Relaxed point defects in SiCu2Au3Al12 (C2/m)

Each is one defect in a periodic cell, named by the atoms that it adds and removes. Nearby atoms may have rearranged, and its site needn't be the most stable one. Unless it was free, the lattice is the bulk crystal's, which may come from another functional.

One interstitial H atom (Al36Au9Cu6HSi3), relaxed in r2SCAN with the lattice free:
55
Lattice="1.1766 6.2603 6.8489 1.1473 -6.2273 6.8238 12.1017 0.0419 6.7927" pbc="T T T"
Au 2.41 0.017 3.423
Al 4.836 0.033 4.226
Al 1.205 -2.093 4.311
Al 1.2 2.12 4.329
Al 2.507 -4.083 5.931
Al 6.105 -2.112 5.971
Al 2.33 0.047 6.016
Al 9.588 0.027 5.955
Al 6.103 2.202 5.978
Al 2.464 4.128 5.994
Si 1.171 -6.194 6.814
Cu 1.195 -2.052 6.802
Si 4.85 0.054 6.809
Cu 1.186 2.125 6.831
Al 3.628 -2.087 7.634
Al 7.362 0.044 7.64
Al 3.561 2.194 7.65
H 1.376 -3.096 7.956
Al 4.782 -4.115 9.318
Al 8.443 -2.049 9.302
Al 8.432 2.143 9.323
Al 4.807 4.191 9.327
Al 4.823 0.039 9.398
Al 12.101 0.061 9.384
Au 7.216 -4.118 10.22
Au 3.577 -2.03 10.227
Au 10.877 -2.021 10.21
Au 7.231 0.04 10.23
Au 3.597 2.109 10.22
Au 10.854 2.121 10.244
Au 7.233 4.22 10.234
Al 9.645 -4.085 11.128
Al 6 -2.044 11.143
Al 9.638 0.043 11.063
Al 2.359 0.058 11.082
Al 6.027 2.14 11.144
Al 9.651 4.204 11.148
Al 10.897 -2.103 12.795
Al 7.115 0.047 12.821
Al 10.909 2.205 12.822
Cu 9.61 -4.093 13.629
Cu 5.977 -2.029 13.648
Si 9.636 0.051 13.644
Cu 6.008 2.145 13.657
Cu 9.647 4.211 13.65
Al 11.904 -4.117 14.479
Al 8.342 -2.088 14.474
Al 4.864 0.063 14.495
Al 12.153 0.085 14.457
Al 8.374 2.211 14.485
Al 12.022 4.171 14.469
Al 13.263 2.17 16.126
Al 9.615 0.066 16.226
Al 13.242 -2.002 16.263
Au 12.029 0.085 17.047
